Relaxed surfaces of CrVMoO7 (P-1)

Miller indices refer to the conventional cell with roughly a = 5.5 Å, b = 6.6 Å, c = 7.9 Å, alpha = 83.8°, beta = 89.9°, gamma = 78.0°. A slab's termination, or an adsorbate's site, needn't be the most stable one. Unless it was free, the lattice is the bulk crystal's, which may come from another functional.

A (10-1) slab with H added as an adsorbate (4 Cr, 1 H, 4 Mo, 28 O and 4 V atoms, net moment 1 μB), relaxed in r2SCAN+U with the first 11 atoms held:
41
Lattice="6.6083 0 0 1.9666 9.3685 0 0 0 25.0383" pbc="T T F"
O 6.248 4.547 6.076
O 3.204 6.992 6.827
Mo 6.443 4.791 7.725
O 1.51 4.544 8.104
O 5.951 6.474 8.131
V 3.072 7.409 8.343
O 5.427 3.469 8.643
O 8.136 8.062 8.605
O 4.351 8.653 8.739
Cr 6.278 8.18 8.879
O 4.343 0.79 9.174
O 0.481 1.351 9.359
O 3.316 5.963 9.416
Cr 2.383 1.045 9.523
V 5.573 1.996 9.6
O 2.752 2.889 9.76
Mo 2.462 4.582 10.286
O 7.443 4.845 10.706
O 6.343 7.796 10.703
O 5.361 2.358 11.218
O 2.356 0.613 11.327
O 3.309 4.588 11.857
O 2.23 7.554 11.896
Mo 7.196 7.784 12.27
O 4.953 0.085 12.867
V 2.138 1.005 12.941
Cr 5.329 1.959 13.037
O 6.373 6.372 13.123
O 0.631 1.665 13.167
O 3.36 2.211 13.374
Cr 3.36 4.176 13.684
O 5.348 3.695 13.862
O 4.228 8.919 13.938
O 1.547 4.268 14.203
V 6.591 4.968 14.247
O 3.749 5.908 14.364
O 8.16 7.749 14.548
Mo 3.255 7.565 14.835
O 6.316 5.59 15.878
H 7.016 6.1 16.308
O 3.501 7.737 16.494

A (10-1) slab with H added as an adsorbate (4 Cr, 1 H, 4 Mo, 28 O and 4 V atoms, net moment 1 μB), relaxed in r2SCAN+U with the first 11 atoms held:
41
Lattice="6.6083 0 0 1.9666 9.3685 0 0 0 25.0383" pbc="T T F"
O 6.248 4.547 6.076
O 3.204 6.992 6.827
Mo 6.443 4.791 7.725
O 1.51 4.544 8.104
O 5.951 6.474 8.131
V 3.072 7.409 8.343
O 5.427 3.469 8.643
O 8.136 8.062 8.605
O 4.351 8.653 8.739
Cr 6.278 8.18 8.879
O 4.343 0.79 9.174
O 0.476 1.36 9.333
O 3.324 5.965 9.417
Cr 2.379 1.048 9.519
V 5.571 1.999 9.605
O 2.765 2.892 9.762
Mo 2.492 4.582 10.301
O 7.479 4.846 10.736
O 6.339 7.761 10.691
O 5.382 2.352 11.232
O 2.29 0.601 11.31
O 3.377 4.577 11.856
O 2.215 7.507 11.899
Mo 7.187 7.765 12.255
O 4.934 0.074 12.801
V 2.097 0.962 12.943
Cr 5.309 1.918 13.038
O 6.326 6.38 13.131
O 0.59 1.626 13.226
O 3.361 2.165 13.388
Cr 3.394 4.13 13.668
O 5.323 3.683 13.832
O 1.517 4.279 13.878
O 4.176 8.869 13.867
V 6.6 4.932 14.17
O 3.719 5.767 14.54
O 8.136 7.808 14.565
Mo 3.409 7.488 15
H 7.544 7.332 15.173
O 6.558 5.477 15.672
O 3.653 7.942 16.597

A (10-1) slab with H added as an adsorbate (4 Cr, 1 H, 4 Mo, 28 O and 4 V atoms, net moment 1 μB), relaxed in r2SCAN+U with the first 11 atoms held:
41
Lattice="6.6083 0 0 1.9666 9.3685 0 0 0 25.0383" pbc="T T F"
O 6.248 4.547 6.076
O 3.204 6.992 6.827
Mo 6.443 4.791 7.725
O 1.51 4.544 8.104
O 5.951 6.474 8.131
V 3.072 7.409 8.343
O 5.427 3.469 8.643
O 8.136 8.062 8.605
O 4.351 8.653 8.739
Cr 6.278 8.18 8.879
O 4.343 0.79 9.174
O 0.488 1.355 9.299
O 3.322 5.962 9.405
Cr 2.386 1.052 9.496
V 5.584 1.991 9.588
O 2.763 2.892 9.75
Mo 2.473 4.583 10.279
O 7.457 4.841 10.71
O 6.323 7.771 10.7
O 5.414 2.338 11.214
O 2.316 0.632 11.3
O 3.345 4.591 11.839
O 2.212 7.494 11.872
Mo 7.187 7.756 12.268
O 4.956 0.075 12.834
V 2.14 0.992 12.923
Cr 5.334 1.941 13.029
O 6.375 6.363 13.149
O 0.634 1.639 13.204
O 3.368 2.198 13.344
Cr 3.403 4.163 13.652
O 5.339 3.685 13.836
O 4.254 8.876 13.873
O 1.566 4.282 14.155
V 6.617 4.955 14.285
O 3.796 5.876 14.401
O 8.188 7.764 14.535
Mo 3.276 7.553 14.806
O 6.353 5.484 15.946
H 5.48 5.794 16.225
O 3.593 7.763 16.451

A (10-1) slab with H added as an adsorbate (4 Cr, 1 H, 4 Mo, 28 O and 4 V atoms, net moment 1 μB), relaxed in r2SCAN+U with the first 11 atoms held:
41
Lattice="6.6083 0 0 1.9666 9.3685 0 0 0 25.0383" pbc="T T F"
O 6.248 4.547 6.076
O 3.204 6.992 6.827
Mo 6.443 4.791 7.725
O 1.51 4.544 8.104
O 5.951 6.474 8.131
V 3.072 7.409 8.343
O 5.427 3.469 8.643
O 8.136 8.062 8.605
O 4.351 8.653 8.739
Cr 6.278 8.18 8.879
O 4.343 0.79 9.174
O 0.483 1.359 9.314
O 3.322 5.963 9.42
Cr 2.385 1.053 9.503
V 5.579 1.996 9.599
O 2.753 2.898 9.791
Mo 2.488 4.595 10.322
O 7.474 4.87 10.745
O 6.298 7.746 10.682
O 5.405 2.326 11.232
O 2.291 0.584 11.298
O 3.363 4.588 11.883
O 2.247 7.443 11.949
Mo 7.201 7.758 12.228
O 5.049 0.048 12.876
V 2.128 0.956 12.919
Cr 5.331 1.922 13.05
O 0.642 1.678 13.234
O 3.338 2.163 13.323
O 6.428 6.58 13.317
Cr 3.413 4.14 13.694
H 1.146 3.366 13.789
O 5.279 3.604 13.887
O 4.29 8.878 13.88
O 1.455 4.257 14.035
V 6.268 5.113 14.515
O 4.089 5.764 14.47
Mo 3.554 7.482 14.944
O 1.862 7.623 14.892
O 6.421 5.311 16.067
O 4.037 7.765 16.526

A (10-1) slab with H added as an adsorbate (4 Cr, 1 H, 4 Mo, 28 O and 4 V atoms, net moment 1 μB), relaxed in r2SCAN+U with the first 11 atoms held:
41
Lattice="6.6083 0 0 1.9666 9.3685 0 0 0 25.0383" pbc="T T F"
O 6.248 4.547 6.076
O 3.204 6.992 6.827
Mo 6.443 4.791 7.725
O 1.51 4.544 8.104
O 5.951 6.474 8.131
V 3.072 7.409 8.343
O 5.427 3.469 8.643
O 8.136 8.062 8.605
O 4.351 8.653 8.739
Cr 6.278 8.18 8.879
O 4.343 0.79 9.174
O 0.479 1.355 9.32
O 3.319 5.965 9.405
Cr 2.383 1.05 9.498
V 5.575 1.994 9.597
O 2.761 2.888 9.725
Mo 2.463 4.577 10.26
O 7.448 4.833 10.7
O 6.331 7.774 10.701
O 5.388 2.335 11.225
O 2.311 0.645 11.307
O 3.343 4.571 11.813
O 2.219 7.488 11.937
Mo 7.182 7.762 12.278
O 4.964 0.077 12.862
V 2.13 1.011 12.929
Cr 5.326 1.943 13.04
O 0.624 1.66 13.212
O 6.394 6.394 13.189
O 3.361 2.207 13.36
Cr 3.421 4.181 13.626
O 5.32 3.712 13.8
O 4.252 8.908 13.885
O 1.569 4.356 14.078
V 6.615 4.951 14.32
O 3.817 5.897 14.33
O 8.225 7.778 14.658
Mo 3.318 7.553 14.822
O 6.311 5.39 16.002
H 5.581 5.95 16.3
O 3.747 7.695 16.453

A (10-1) slab (4 Cr, 4 Mo, 28 O and 4 V atoms), relaxed in r2SCAN+U with the first 11 atoms held:
40
Lattice="6.6083 0 0 1.9666 9.3685 0 0 0 25.0383" pbc="T T F"
O 6.248 4.547 6.076
O 3.204 6.992 6.827
Mo 6.443 4.791 7.725
O 1.51 4.544 8.104
O 5.951 6.474 8.131
V 3.072 7.409 8.343
O 5.427 3.469 8.643
O 8.136 8.062 8.605
O 4.351 8.653 8.739
Cr 6.278 8.18 8.879
O 4.343 0.79 9.174
O 0.481 1.357 9.329
O 3.327 5.96 9.404
Cr 2.384 1.048 9.511
V 5.576 1.997 9.598
O 2.766 2.89 9.748
Mo 2.487 4.58 10.287
O 7.473 4.84 10.72
O 6.308 7.771 10.697
O 5.394 2.356 11.223
O 2.32 0.625 11.314
O 3.373 4.577 11.839
O 2.209 7.508 11.813
Mo 7.195 7.767 12.248
O 4.947 0.089 12.785
V 2.138 0.981 12.941
Cr 5.329 1.93 13.027
O 6.353 6.386 13.128
O 0.624 1.62 13.21
O 3.37 2.188 13.367
Cr 3.401 4.166 13.657
O 5.328 3.694 13.797
O 1.541 4.286 13.921
O 4.251 8.875 13.892
V 6.607 4.938 14.19
O 3.728 5.871 14.407
O 8.167 7.801 14.43
Mo 3.234 7.555 14.81
O 6.48 5.357 15.706
O 3.429 7.8 16.459
